Relaxed structures from a DFT study of these cases:
- an O vacancy with added NH near the interface of amorphous SiO2 on amorphous InGaZnO4 (model 2)
- an O vacancy near the interface of amorphous SiO2 on amorphous InGaZnO4 (model 2)

They can include metastable forms and reference structures, such as a clean host or a free molecule. Learned potentials proposed many of the starting structures, and made any amorphous part.

A periodic cell (Ga20HIn20NO149Si35Zn20, charge +1, net moment 1 μB), relaxed in r2SCAN:
246
Lattice="11 0 0 0 11 0 0 0 26.7144" pbc="T T T"
O 6.978 1.427 0.117
In 8.383 5.712 0.064
In 10.994 9.05 0.087
Zn 8.994 1.16 0.212
O 3.518 9.081 0.156
Zn 10.73 3.505 0.597
N 6.998 4.034 0.625
H 6.228 4.685 0.787
O 6.737 6.909 0.78
Zn 5.883 0.139 0.942
O 6.813 9.476 0.928
Ga 2.543 10.54 1.11
O 9.72 10.583 1.054
Zn 2.675 7.577 1.236
O 9.769 7.878 1.359
Zn 2.367 2.576 1.695
O 4.001 6.273 1.692
O 4.235 0.069 1.799
O 9.506 2.431 1.757
O 1.447 9.201 1.829
O 1.021 4.078 1.996
O 9.121 5.356 2.093
O 1.637 0.879 2.171
Zn 10.732 6.558 2.333
In 8.49 9.247 2.308
Zn 10.575 0.797 2.435
In 7.854 3.453 2.573
In 5.729 6.753 2.645
O 3.541 3.348 2.947
O 1.511 6.851 2.93
In 2.859 5.267 3.18
O 6.607 2.025 3.437
O 7.495 7.678 3.49
Ga 4.574 10.287 3.466
Ga 1.617 8.607 3.64
O 8.964 10.881 3.575
O 6.76 5.123 3.657
O 3.527 8.792 3.727
In 0.057 3.653 3.779
Ga 8.514 5.993 3.826
O 6.381 10.198 3.768
Zn 4.808 2.424 4.016
O 0.148 1.67 4.239
Zn 1.923 0.881 4.279
O 9.134 4.057 4.396
O 4.435 6.288 4.425
O 10.088 6.73 4.43
O 3.872 0.644 4.507
Ga 7.324 0.686 4.489
O 0.868 10.038 4.623
Zn 10.103 0.088 5.149
O 1.544 4.668 5.066
Zn 6.892 8.687 5.154
Ga 5.737 5.164 5.327
Ga 3.711 7.744 5.461
O 1.781 7.812 5.535
O 4.57 3.667 5.599
O 8.673 1.31 5.695
O 5.038 9.033 5.976
Ga 2.763 3.651 6.123
In 0.245 6.342 6.133
O 6.631 6.747 6.143
O 8.346 9.576 6.089
O 6.22 0.968 6.237
O 2.338 1.835 6.241
In 9.048 3.284 6.413
O 7.05 4.235 6.396
In 4.325 0.073 6.516
Ga 1.087 9.486 6.468
O 10.981 0.008 6.904
O 3.954 6.701 7.029
O 9.544 5.328 7.117
Zn 7.875 0.396 7.346
Zn 6.145 2.718 7.256
Ga 7.733 5.81 7.325
O 2.684 9.914 7.256
Ga 0.892 1.521 7.402
O 10.882 3.046 7.431
O 10.871 8.344 7.449
Zn 5.553 7.747 7.511
Ga 9.046 8.84 7.591
O 2.802 4.128 7.89
O 8.021 2.295 8.12
O 1.06 6.106 8.178
Ga 2.961 5.973 8.365
O 8.191 7.41 8.36
O 4.427 0.64 8.57
Zn 0.034 4.506 8.723
Zn 3.351 2.519 8.849
O 8.367 10.13 8.791
O 5.396 3.078 8.989
O 5.407 8.768 9.049
O 1.68 1.449 9.064
O 7.188 5.242 9.06
Ga 0.655 7.832 9.233
In 3.525 9.731 9.173
O 2.566 7.759 9.539
Ga 8.594 2.705 9.816
O 4.167 5.771 9.8
Ga 8.709 6.175 9.818
Ga 5.65 4.662 9.919
O 0.495 9.594 10.023
O 9.964 1.512 10.12
Zn 9.811 10.574 10.054
O 9.482 4.386 10.154
O 10.32 7.077 10.228
In 7.006 8.934 10.327
In 5.268 1.342 10.436
Ga 0.692 1.997 10.497
O 3.689 2.663 10.819
O 1.035 3.828 10.785
O 7.343 2.147 11.088
Ga 3.701 7.093 11.128
O 3.487 10.618 11.051
O 7.875 7.115 11.181
O 6.081 10.627 11.31
O 8.71 9.736 11.531
Ga 2.728 3.935 11.636
O 5.904 4.742 11.744
In 1.562 10.126 11.733
Zn 10.571 4.67 11.919
O 5.31 7.879 11.852
O 0.905 1.116 12.078
O 2.983 5.696 12.225
In 9.655 7.947 12.255
O 2.711 8.281 12.265
In 7.6 0.386 12.471
Zn 6.933 3.394 12.664
O 10.788 6.306 12.834
In 6.688 6.411 12.779
In 4.388 9.654 12.761
Zn 1.473 7.051 13.166
O 0.304 9.072 13.282
O 2.589 3.415 13.397
O 6.169 1.853 13.474
O 8.09 4.742 13.51
O 10.347 3.475 13.599
O 9 0.743 13.832
O 8.166 7.581 13.828
O 2.44 10.502 13.785
In 0.95 2.102 13.882
O 5.63 10.49 14.168
In 3.462 5.066 14.259
O 5.274 6.218 14.397
Si 1.136 9.86 14.473
Si 9.179 4.11 14.569
Si 5.613 1.004 14.753
O 0.171 0.078 14.986
Si 9.527 -0.001 15.134
O 2.17 6.502 15.059
O 4.151 1.528 15.226
O 8.96 9.512 15.313
O 8.3 3.039 15.415
Si 8.166 8.119 15.355
O 4.023 8.238 15.594
O 1.643 2.487 15.72
O 9.848 5.035 15.74
Si 5.296 7.237 15.697
O 1.433 8.913 15.737
O 6.597 8.151 15.786
O 6.603 1.166 16.038
Si 2.519 7.764 16.038
Si 3.164 2.409 16.138
O 3.882 3.98 16.147
O 9.194 0.803 16.485
Si 7.99 1.875 16.488
O 8.872 7.257 16.504
O 5.09 6.222 16.943
Si 9.391 5.847 17.074
Si 4.648 4.746 17.423
O 2.544 7.504 17.614
O 3.165 1.938 17.669
O 5.911 3.888 17.859
O 8.217 5.084 17.885
O 7.981 2.44 17.997
O 10.546 6.163 18.16
O 0.742 0.778 18.406
Si 7.396 3.846 18.512
O 3.625 4.838 18.641
Si 2.016 1.763 18.788
Si 2.561 7.918 19.181
O 1.401 3.183 19.251
O 9.854 9.768 19.259
O 2.969 9.458 19.428
Si 10.842 0.048 19.558
Si 10.847 6.544 19.715
O 1.115 7.536 19.763
O 2.883 1.073 19.976
O 3.631 7.048 20.004
O 7.37 3.883 20.122
Si 3.791 5.458 20.139
O 9.907 1.133 20.342
O 9.682 7.419 20.447
O 0.13 5.145 20.506
Si 2.542 10.591 20.517
Si 1.263 3.987 20.65
Si 9.284 8.984 20.61
O 0.945 10.505 20.628
O 5.262 5.265 20.703
O 2.66 4.731 21.027
O 7.692 9.036 20.977
Si 6.49 4.47 21.354
Si 9.373 0.595 21.785
O 0.987 2.856 21.775
O 9.808 9.984 21.841
O 7.752 0.533 21.898
O 3.174 10.427 21.968
O 5.844 3.275 22.231
O 7.347 5.493 22.234
Si 7.233 10.004 22.227
O 5.643 9.86 22.323
O 10.008 1.539 22.929
Si 4.383 10.593 23.001
Si 0.444 2.262 23.164
O 4.823 1.109 23.321
O 9.616 4.983 23.395
O 8.848 7.411 23.383
Si 8.264 5.891 23.502
Si 5.252 2.633 23.567
O 7.827 9.725 23.724
O 1.337 1.187 24.015
O 3.887 3.359 24.137
O 0.484 3.481 24.217
O 0.931 6.021 24.292
Si 8.87 8.676 24.395
O 3.899 9.922 24.383
Si 10.779 4.893 24.486
O 6.391 2.795 24.725
O 3.215 7.357 24.835
O 7.54 5.648 24.897
O 10.292 9.221 24.873
Si 2.046 6.381 25.407
Si 4.004 8.671 25.386
O 5.584 8.323 25.493
Si 1.143 1.246 25.635
Si 3.383 3.493 25.663
O 8.176 8.172 25.808
O 2.739 4.954 25.914
O 10.231 4.896 26.038
O 10.72 1.815 26.165
O 2.282 2.368 26.227
Si 6.273 2.842 26.341
O 1.49 10.808 26.287
O 4.652 3.053 26.62
O 1.298 7.151 26.619
Si 6.758 8.242 26.568

A periodic cell (Ga20HIn20NO149Si35Zn20, charge +1, net moment 1 μB), relaxed in r2SCAN:
246
Lattice="11 0 0 0 11 0 0 0 26.7144" pbc="T T T"
In 8.561 5.852 0.129
H 5.927 6.396 0.099
In 0.055 9.036 0.057
O 3.524 9.053 0.149
Zn 9.075 1.133 0.219
O 7.05 1.439 0.165
N 7.265 4.007 0.536
Zn 10.773 3.488 0.619
O 6.531 6.965 0.611
O 6.812 9.536 0.99
O 9.796 10.521 1.015
Ga 2.597 10.523 1.123
Zn 2.683 7.558 1.242
O 9.708 7.739 1.214
Zn 6.119 0.397 1.503
Zn 2.397 2.522 1.728
O 4.026 6.256 1.684
O 4.279 0.019 1.841
O 9.533 2.414 1.779
O 1.462 9.17 1.821
O 1.052 4.038 2.033
O 9.123 5.34 2.14
O 1.659 0.838 2.173
In 8.549 9.211 2.271
Zn 10.591 0.726 2.447
Zn 10.705 6.566 2.397
In 7.848 3.421 2.58
In 5.662 6.738 2.761
O 3.638 3.341 2.871
O 1.505 6.817 2.912
O 6.564 1.836 3.219
In 2.83 5.204 3.163
O 7.471 7.624 3.414
Ga 4.529 10.215 3.505
O 8.92 10.798 3.547
Ga 1.637 8.564 3.649
O 6.729 5.063 3.663
O 3.549 8.681 3.703
In 0.026 3.596 3.785
O 6.347 10.161 3.756
Ga 8.487 5.938 3.874
Zn 4.791 2.343 4.014
O 0.137 1.618 4.221
Zn 1.901 0.819 4.304
O 9.101 4.036 4.398
O 10.054 6.741 4.433
O 3.848 0.595 4.522
Ga 7.342 0.625 4.48
O 4.386 6.211 4.454
O 0.923 9.994 4.618
O 1.529 4.615 5.046
Zn 6.889 8.663 5.134
Zn 10.074 0.088 5.15
Ga 5.699 5.096 5.357
Ga 3.691 7.687 5.501
O 1.776 7.75 5.542
O 8.626 1.355 5.643
O 4.537 3.595 5.568
O 5.023 8.989 5.954
Ga 2.735 3.599 6.127
In 0.221 6.32 6.15
O 6.637 6.718 6.09
O 8.309 9.566 6.09
O 6.183 0.945 6.208
O 2.31 1.788 6.252
In 9.032 3.249 6.442
O 7.008 4.2 6.418
In 4.311 0.043 6.533
Ga 1.074 9.47 6.47
O 10.968 10.964 6.921
O 9.519 5.304 7.079
O 3.989 6.649 7.051
Zn 7.882 0.389 7.31
Zn 6.153 2.655 7.295
Ga 7.716 5.787 7.312
O 2.687 9.85 7.255
Ga 0.865 1.478 7.422
O 10.886 3.03 7.439
O 10.857 8.305 7.435
Zn 5.579 7.733 7.502
Ga 9.036 8.829 7.583
O 2.796 4.102 7.883
O 8.037 2.26 8.137
O 1.054 6.076 8.187
O 8.174 7.39 8.333
Ga 2.959 5.942 8.375
O 4.415 0.612 8.579
Zn 0.074 4.456 8.765
O 8.365 10.115 8.783
Zn 3.334 2.494 8.858
O 5.39 3.049 9.011
O 5.408 8.749 9.042
O 1.664 1.414 9.079
O 7.172 5.235 9.054
Ga 0.648 7.81 9.231
In 3.52 9.706 9.182
O 2.561 7.733 9.54
Ga 8.59 2.685 9.827
O 4.151 5.738 9.816
Ga 8.693 6.163 9.808
Ga 5.643 4.635 9.921
O 0.493 9.571 10.025
Zn 9.813 10.561 10.037
O 9.96 1.496 10.148
O 9.471 4.375 10.154
O 10.3 7.069 10.216
In 7.001 8.939 10.325
In 5.248 1.333 10.448
Ga 0.692 1.973 10.514
O 3.653 2.629 10.835
O 1.022 3.816 10.778
O 7.34 2.142 11.104
Ga 3.691 7.077 11.133
O 3.481 10.595 11.059
O 7.863 7.112 11.171
O 6.076 10.621 11.323
O 8.708 9.734 11.527
Ga 2.719 3.921 11.642
O 5.899 4.732 11.747
In 1.555 10.11 11.74
Zn 10.551 4.658 11.918
O 5.297 7.869 11.858
O 0.903 1.101 12.098
O 2.97 5.683 12.229
In 9.645 7.941 12.244
O 2.699 8.266 12.27
In 7.61 0.39 12.464
Zn 6.927 3.387 12.673
O 10.773 6.298 12.825
In 6.681 6.406 12.774
In 4.381 9.644 12.774
Zn 1.458 7.037 13.162
O 0.29 9.065 13.289
O 2.571 3.414 13.407
O 6.173 1.843 13.486
O 8.083 4.741 13.517
O 10.338 3.47 13.606
O 8.995 0.753 13.841
O 8.157 7.584 13.823
O 2.433 10.485 13.796
In 0.942 2.096 13.896
O 5.613 10.483 14.19
In 3.458 5.061 14.259
O 5.27 6.209 14.402
Si 1.124 9.85 14.48
Si 9.173 4.11 14.574
Si 5.611 1 14.765
O 0.163 0.071 14.999
Si 9.517 0.005 15.143
O 2.157 6.492 15.053
O 4.15 1.536 15.231
Si 8.158 8.122 15.35
O 8.937 9.523 15.316
O 8.295 3.049 15.434
O 4.013 8.227 15.594
O 1.639 2.484 15.733
O 9.851 5.04 15.739
Si 5.291 7.231 15.699
O 1.42 8.902 15.745
O 6.591 8.145 15.789
Si 2.508 7.752 16.032
O 6.597 1.172 16.055
Si 3.163 2.416 16.142
O 3.879 3.988 16.159
O 9.188 0.81 16.496
Si 7.984 1.883 16.505
O 8.878 7.267 16.497
O 5.09 6.224 16.952
Si 9.393 5.857 17.068
Si 4.65 4.75 17.433
O 2.535 7.473 17.607
O 3.171 1.957 17.676
O 5.915 3.895 17.875
O 8.217 5.099 17.88
O 7.982 2.453 18.017
O 10.546 6.17 18.16
O 0.738 0.803 18.394
Si 7.402 3.867 18.522
O 3.644 4.84 18.666
Si 2.012 1.784 18.783
Si 2.561 7.916 19.163
O 9.837 9.795 19.246
O 1.401 3.203 19.258
O 2.967 9.463 19.375
Si 10.842 0.063 19.542
Si 10.845 6.556 19.712
O 1.116 7.545 19.761
O 2.874 1.082 19.968
O 3.634 7.065 20.002
O 7.385 3.947 20.136
Si 3.799 5.476 20.157
O 9.93 1.154 20.345
O 9.679 7.439 20.437
O 0.125 5.162 20.515
Si 2.544 10.586 20.474
Si 9.28 9.004 20.597
O 0.948 10.492 20.595
Si 1.264 4.007 20.656
O 5.259 5.293 20.758
O 2.658 4.755 21.039
O 7.69 9.062 20.981
Si 6.497 4.49 21.382
Si 9.392 0.608 21.781
O 0.994 2.874 21.783
O 9.817 9.995 21.829
O 7.766 0.565 21.878
O 3.197 10.403 21.911
O 5.871 3.258 22.22
Si 7.244 10.042 22.226
O 7.321 5.482 22.334
O 5.66 9.873 22.37
O 10.043 1.522 22.942
Si 4.364 10.606 22.98
Si 0.47 2.264 23.172
O 4.79 1.125 23.293
O 8.815 7.45 23.394
O 9.609 5.025 23.468
Si 5.287 2.621 23.561
Si 8.258 5.93 23.569
O 7.876 9.799 23.716
O 1.394 1.214 24.022
O 3.966 3.392 24.165
O 0.479 3.48 24.225
O 0.985 6.009 24.27
O 3.804 9.958 24.347
Si 8.898 8.731 24.38
Si 10.816 4.905 24.505
O 6.451 2.73 24.705
O 3.273 7.358 24.816
O 10.347 9.192 24.846
O 7.578 5.76 25.009
Si 2.095 6.387 25.384
O 5.587 8.475 25.411
Si 3.974 8.727 25.356
Si 1.239 1.261 25.648
Si 3.48 3.53 25.697
O 8.162 8.313 25.814
O 2.799 4.979 25.923
O 10.321 4.917 26.073
O 10.819 1.819 26.202
O 2.404 2.372 26.239
Si 6.379 2.845 26.322
O 1.574 10.813 26.279
Si 6.733 8.474 26.502
O 4.793 3.192 26.641
O 1.336 7.165 26.582

A periodic cell (Ga20HIn20NO149Si35Zn20, charge +1, net moment 1 μB), relaxed in r2SCAN:
246
Lattice="11 0 0 0 11 0 0 0 26.7144" pbc="T T T"
O 7.042 1.443 0.105
In 8.459 5.818 0.099
In 0.012 9.048 0.068
Zn 9.089 1.183 0.231
O 3.547 9.03 0.168
Zn 10.772 3.562 0.617
N 7.29 3.96 0.552
O 6.71 6.904 0.753
O 6.819 9.482 0.906
Zn 5.956 0.182 0.995
O 9.775 10.573 1.013
Ga 2.585 10.502 1.107
Zn 2.663 7.531 1.233
O 9.734 7.837 1.294
Zn 2.318 2.503 1.656
O 3.954 6.183 1.709
O 4.27 0.069 1.778
O 9.587 2.471 1.809
O 1.451 9.182 1.809
H 4.426 3.62 1.851
O 1.134 4.035 2.055
O 9.153 5.364 2.144
O 1.681 0.832 2.199
In 8.495 9.248 2.273
Zn 10.69 6.632 2.416
Zn 10.585 0.723 2.463
O 3.841 3.365 2.588
In 7.884 3.465 2.609
In 5.713 6.71 2.603
O 1.489 6.858 2.932
In 2.819 5.264 3.243
O 6.622 1.976 3.342
O 7.472 7.664 3.459
Ga 4.571 10.286 3.458
O 6.735 5.097 3.644
Ga 1.633 8.61 3.639
O 8.941 10.828 3.55
In 10.992 3.607 3.749
O 3.533 8.79 3.707
O 6.367 10.2 3.764
Ga 8.48 6.007 3.859
Zn 4.879 2.339 4.07
O 0.147 1.641 4.229
Zn 1.898 0.817 4.318
Ga 7.378 0.666 4.443
O 9.11 4.084 4.426
O 4.423 6.31 4.403
O 3.864 0.66 4.479
O 10.049 6.775 4.465
O 0.911 10.023 4.625
O 1.573 4.586 4.963
Zn 6.883 8.691 5.126
Zn 10.075 0.1 5.166
Ga 5.694 5.164 5.321
O 4.43 3.715 5.365
Ga 3.706 7.748 5.472
O 1.78 7.78 5.542
O 8.631 1.366 5.663
O 5.029 9.033 5.97
Ga 2.719 3.606 6.124
O 6.639 6.742 6.105
O 8.303 9.59 6.106
O 6.162 1.001 6.226
In 0.183 6.383 6.176
O 2.338 1.786 6.263
In 9.03 3.27 6.439
O 6.948 4.214 6.416
In 4.306 0.078 6.522
Ga 1.078 9.485 6.472
O 10.974 10.977 6.934
O 3.986 6.671 7.015
O 9.498 5.313 7.116
Zn 7.872 0.391 7.298
Ga 7.687 5.791 7.324
O 2.689 9.88 7.25
Ga 0.87 1.492 7.423
Zn 6.202 2.655 7.354
O 10.918 3.062 7.396
O 10.849 8.321 7.441
Zn 5.57 7.756 7.495
Ga 9.021 8.841 7.594
O 2.843 4.118 7.863
O 8.065 2.281 8.144
O 1.056 6.076 8.165
O 8.166 7.403 8.35
Ga 2.968 5.967 8.351
O 4.416 0.622 8.585
Zn 0.048 4.473 8.753
O 8.357 10.133 8.792
Zn 3.342 2.507 8.86
O 5.394 3.051 9.036
O 1.668 1.44 9.077
O 7.17 5.237 9.067
O 5.401 8.742 9.055
Ga 0.652 7.823 9.235
In 3.525 9.718 9.175
O 2.56 7.739 9.518
Ga 8.595 2.693 9.844
O 4.152 5.752 9.803
Ga 8.696 6.17 9.808
Ga 5.639 4.644 9.933
O 0.495 9.582 10.025
Zn 9.813 10.572 10.041
O 9.971 1.507 10.146
O 9.475 4.382 10.157
O 10.31 7.067 10.214
In 7.006 8.938 10.323
In 5.232 1.327 10.468
Ga 0.7 1.987 10.52
O 3.646 2.636 10.841
O 1.025 3.829 10.782
O 7.344 2.142 11.112
Ga 3.698 7.079 11.126
O 3.487 10.604 11.057
O 7.871 7.113 11.176
O 6.079 10.617 11.326
O 8.714 9.734 11.528
Ga 2.717 3.93 11.649
In 1.559 10.119 11.738
O 5.891 4.736 11.757
Zn 10.558 4.668 11.919
O 5.301 7.867 11.86
O 0.911 1.109 12.1
O 2.979 5.69 12.231
In 9.649 7.945 12.249
O 2.7 8.27 12.25
In 7.61 0.387 12.467
Zn 6.922 3.387 12.678
O 10.78 6.305 12.829
In 6.685 6.408 12.777
In 4.385 9.64 12.77
Zn 1.467 7.044 13.162
O 0.301 9.064 13.288
O 2.567 3.423 13.414
O 6.162 1.84 13.482
O 8.086 4.743 13.509
O 10.342 3.474 13.601
O 9.006 0.752 13.831
O 8.161 7.583 13.826
O 2.445 10.481 13.79
In 0.942 2.102 13.9
O 5.616 10.477 14.187
In 3.462 5.065 14.265
O 5.276 6.21 14.406
Si 1.135 9.851 14.478
Si 9.174 4.111 14.567
Si 5.609 0.993 14.763
O 0.173 0.072 14.99
Si 9.527 0.004 15.133
O 2.166 6.502 15.058
O 4.15 1.527 15.239
O 8.943 9.524 15.308
O 8.292 3.043 15.414
Si 8.166 8.122 15.352
O 4.025 8.232 15.596
O 1.639 2.471 15.74
O 9.849 5.034 15.737
Si 5.297 7.23 15.703
O 1.431 8.91 15.747
O 6.602 8.139 15.798
O 6.604 1.161 16.045
Si 2.519 7.761 16.038
Si 3.162 2.405 16.151
O 3.872 3.98 16.159
O 9.199 0.811 16.484
Si 7.99 1.877 16.488
O 8.897 7.271 16.495
O 5.087 6.219 16.951
Si 9.393 5.854 17.066
Si 4.644 4.744 17.43
O 2.548 7.494 17.614
O 3.173 1.942 17.686
O 5.908 3.882 17.861
O 8.201 5.101 17.862
O 7.989 2.451 17.996
O 10.542 6.154 18.165
O 0.746 0.789 18.421
Si 7.398 3.858 18.5
O 3.633 4.838 18.658
Si 2.024 1.768 18.804
Si 2.562 7.919 19.177
O 1.412 3.189 19.269
O 9.853 9.783 19.268
O 2.971 9.461 19.417
Si 10.848 0.055 19.571
Si 10.847 6.549 19.715
O 1.112 7.545 19.756
O 2.887 1.072 19.993
O 3.629 7.056 20.011
O 7.386 3.914 20.11
Si 3.8 5.468 20.151
O 9.926 1.14 20.371
O 9.681 7.425 20.443
O 0.139 5.157 20.514
Si 2.548 10.583 20.518
Si 9.287 8.99 20.614
O 0.951 10.497 20.633
Si 1.273 4 20.663
O 5.271 5.285 20.721
O 2.671 4.741 21.043
O 7.697 9.051 20.984
Si 6.503 4.478 21.348
Si 9.398 0.591 21.812
O 0.994 2.875 21.793
O 7.775 0.543 21.927
O 9.82 9.977 21.853
O 3.182 10.397 21.967
O 5.862 3.258 22.195
Si 7.246 10.014 22.241
O 7.354 5.474 22.263
O 5.656 9.874 22.344
O 10.05 1.518 22.964
Si 4.381 10.595 23.003
Si 0.473 2.271 23.184
O 4.795 1.124 23.299
O 9.631 4.976 23.414
O 8.851 7.402 23.38
Si 5.28 2.628 23.536
Si 8.276 5.881 23.524
O 7.843 9.723 23.733
O 1.402 1.22 24.028
O 3.958 3.397 24.145
O 0.5 3.485 24.243
O 0.958 6.024 24.255
Si 8.887 8.668 24.39
O 3.903 9.949 24.401
Si 10.805 4.905 24.492
O 6.437 2.755 24.683
O 3.232 7.376 24.793
O 7.578 5.646 24.933
O 10.316 9.196 24.856
Si 2.065 6.406 25.369
Si 4.019 8.676 25.378
O 5.6 8.332 25.455
Si 1.244 1.275 25.649
Si 3.473 3.56 25.668
O 8.182 8.168 25.804
O 2.767 4.987 25.899
O 10.291 4.94 26.057
O 10.845 1.858 26.23
O 2.429 2.378 26.238
Si 6.386 2.873 26.292
O 1.575 10.828 26.277
Si 6.754 8.247 26.549
O 4.794 3.237 26.635
O 1.313 7.169 26.579

A periodic cell (Ga20HIn20NO149Si35Zn20, charge +2), relaxed in r2SCAN:
246
Lattice="11 0 0 0 11 0 0 0 26.7144" pbc="T T T"
In 8.426 5.577 0.013
O 6.974 1.342 0.1
In 0.041 9.08 0.108
Zn 9.016 1.194 0.194
H 5.798 6.273 0.204
O 3.574 9.081 0.151
Zn 10.785 3.494 0.601
N 7.25 3.886 0.561
O 6.507 6.816 0.599
O 6.799 9.376 0.939
Zn 5.898 0.094 0.974
Ga 2.583 10.543 1.128
O 9.762 10.627 1.056
Zn 2.69 7.583 1.228
O 9.795 7.948 1.396
Zn 2.39 2.554 1.708
O 4.036 6.283 1.683
O 4.261 0.051 1.835
O 9.534 2.438 1.775
O 1.496 9.195 1.832
O 1.047 4.07 2.015
O 9.106 5.425 2.069
O 1.661 0.865 2.198
In 8.503 9.282 2.33
Zn 10.712 6.597 2.37
Zn 10.564 0.785 2.458
In 7.829 3.444 2.579
In 5.669 6.773 2.769
O 3.563 3.342 2.947
O 1.516 6.849 2.914
In 2.832 5.243 3.156
O 7.464 7.666 3.435
O 6.601 2.013 3.453
Ga 4.589 10.266 3.505
Ga 1.655 8.598 3.649
O 8.955 10.878 3.579
O 6.741 5.119 3.669
O 3.577 8.738 3.717
In 0.042 3.647 3.78
Ga 8.496 5.981 3.829
O 6.402 10.191 3.776
Zn 4.799 2.395 4.037
O 0.118 1.643 4.183
Zn 1.917 0.862 4.316
O 9.115 4.064 4.37
O 10.066 6.739 4.427
O 3.877 0.617 4.542
Ga 7.346 0.691 4.51
O 4.389 6.234 4.456
O 0.92 10.029 4.626
O 1.521 4.663 5.057
Zn 10.078 0.044 5.18
Zn 6.912 8.683 5.159
Ga 5.719 5.127 5.352
Ga 3.706 7.714 5.495
O 1.789 7.788 5.538
O 4.552 3.632 5.62
O 8.676 1.337 5.713
O 5.051 9.003 5.968
Ga 2.736 3.644 6.117
In 0.228 6.342 6.142
O 6.633 6.741 6.117
O 8.386 9.559 6.066
O 2.261 1.842 6.188
O 6.227 0.945 6.255
In 9.032 3.288 6.421
O 7.031 4.224 6.411
In 4.362 0.025 6.54
Ga 1.102 9.481 6.474
O 10.992 10.985 6.921
O 9.529 5.328 7.089
O 3.975 6.676 7.053
Zn 6.141 2.694 7.271
Ga 7.728 5.812 7.318
O 2.708 9.881 7.258
Zn 7.907 0.422 7.362
Ga 0.864 1.519 7.405
O 10.861 3.047 7.447
O 10.88 8.328 7.445
Zn 5.572 7.734 7.52
Ga 9.059 8.838 7.591
O 2.781 4.109 7.888
O 8.002 2.307 8.147
O 1.056 6.093 8.187
Ga 2.955 5.959 8.376
O 8.189 7.41 8.351
O 4.416 0.644 8.582
Zn 3.36 2.512 8.85
Zn 0.065 4.481 8.759
O 8.378 10.131 8.778
O 5.373 3.079 8.994
O 5.414 8.786 9.035
O 1.687 1.456 9.052
O 7.172 5.253 9.055
Ga 0.657 7.827 9.238
In 3.518 9.722 9.191
O 2.566 7.749 9.542
Ga 8.589 2.701 9.837
O 4.148 5.749 9.815
Ga 8.699 6.172 9.819
Ga 5.648 4.663 9.927
O 0.5 9.592 10.023
O 9.969 1.511 10.108
Zn 9.812 10.572 10.057
O 9.47 4.387 10.162
O 10.309 7.084 10.225
In 6.996 8.931 10.337
In 5.259 1.33 10.462
Ga 0.697 1.988 10.494
O 3.676 2.656 10.818
O 1.028 3.827 10.766
O 7.333 2.138 11.098
Ga 3.696 7.083 11.138
O 3.486 10.616 11.063
O 7.869 7.115 11.18
O 6.076 10.616 11.322
O 8.704 9.738 11.526
Ga 2.718 3.941 11.632
O 5.902 4.735 11.746
In 1.558 10.119 11.742
O 5.306 7.874 11.85
Zn 10.548 4.642 11.923
O 0.904 1.11 12.073
O 2.972 5.692 12.234
In 9.643 7.956 12.257
O 2.707 8.277 12.266
In 7.586 0.377 12.494
Zn 6.929 3.388 12.676
O 10.8 6.306 12.784
In 6.687 6.403 12.784
In 4.382 9.643 12.782
Zn 1.474 7.051 13.181
O 0.304 9.053 13.289
O 2.583 3.402 13.385
O 6.152 1.851 13.477
O 8.098 4.739 13.495
O 10.351 3.479 13.598
O 9.015 0.756 13.817
O 8.175 7.567 13.827
O 2.434 10.492 13.787
In 0.944 2.09 13.882
O 5.637 10.488 14.172
In 3.457 5.047 14.268
O 5.269 6.201 14.395
Si 1.133 9.85 14.481
Si 9.176 4.11 14.568
Si 5.606 1.003 14.763
O 0.169 0.071 14.984
O 2.162 6.496 15.047
Si 9.522 0.006 15.127
O 4.139 1.516 15.229
O 8.934 9.526 15.285
O 8.295 3.038 15.405
Si 8.169 8.118 15.352
O 4.023 8.222 15.587
O 1.636 2.493 15.712
O 9.842 5.044 15.731
Si 5.295 7.219 15.698
O 1.434 8.905 15.743
O 6.601 8.127 15.782
O 6.599 1.173 16.042
Si 2.518 7.752 16.036
Si 3.154 2.399 16.143
O 3.871 3.969 16.153
O 9.191 0.806 16.478
Si 7.989 1.88 16.488
O 8.906 7.28 16.499
O 5.085 6.207 16.942
Si 9.384 5.855 17.07
Si 4.642 4.734 17.429
O 2.541 7.472 17.607
O 3.143 1.921 17.668
O 8.18 5.105 17.846
O 5.901 3.867 17.858
O 7.996 2.455 17.992
O 10.527 6.136 18.176
O 0.716 0.778 18.42
Si 7.393 3.857 18.498
O 3.628 4.83 18.652
Si 1.997 1.756 18.792
Si 2.551 7.904 19.17
O 1.398 3.184 19.251
O 9.834 9.762 19.286
O 2.955 9.449 19.393
Si 10.829 0.038 19.577
Si 10.841 6.531 19.725
O 1.103 7.53 19.751
O 2.869 1.063 19.974
O 3.619 7.046 20.008
O 7.381 3.911 20.108
Si 3.793 5.458 20.147
O 9.905 1.117 20.384
O 0.135 5.139 20.526
O 9.679 7.405 20.465
Si 2.538 10.572 20.495
Si 9.284 8.969 20.637
O 0.942 10.483 20.63
Si 1.27 3.981 20.654
O 5.266 5.28 20.716
O 2.668 4.721 21.037
O 7.696 9.022 21.025
Si 6.505 4.488 21.344
Si 9.396 0.571 21.83
O 1.001 2.839 21.772
O 9.82 9.957 21.877
O 3.193 10.389 21.934
O 7.775 0.516 21.973
O 5.883 3.292 22.233
O 7.374 5.51 22.223
Si 7.247 9.988 22.277
O 5.658 9.851 22.388
O 10.056 1.505 22.971
Si 4.374 10.609 22.982
Si 0.487 2.245 23.169
O 4.795 1.135 23.263
O 9.613 4.943 23.437
O 8.911 7.382 23.411
Si 8.28 5.88 23.499
Si 5.278 2.634 23.553
O 7.841 9.68 23.775
O 1.401 1.193 24.03
O 3.94 3.384 24.155
O 0.534 3.476 24.212
O 0.962 6.021 24.273
Si 8.917 8.65 24.413
O 3.857 9.98 24.38
Si 10.823 4.882 24.476
O 6.422 2.733 24.713
O 3.235 7.377 24.817
O 7.508 5.669 24.887
O 10.317 9.216 24.909
Si 2.069 6.396 25.39
O 5.592 8.372 25.391
Si 3.991 8.714 25.35
Si 1.211 1.263 25.647
Si 3.451 3.526 25.683
O 8.204 8.115 25.834
O 2.787 4.984 25.919
O 10.312 4.896 26.041
O 10.786 1.826 26.185
O 2.361 2.382 26.25
Si 6.344 2.814 26.332
O 1.546 10.822 26.303
Si 6.75 8.282 26.463
O 4.742 3.136 26.64
O 1.325 7.173 26.601
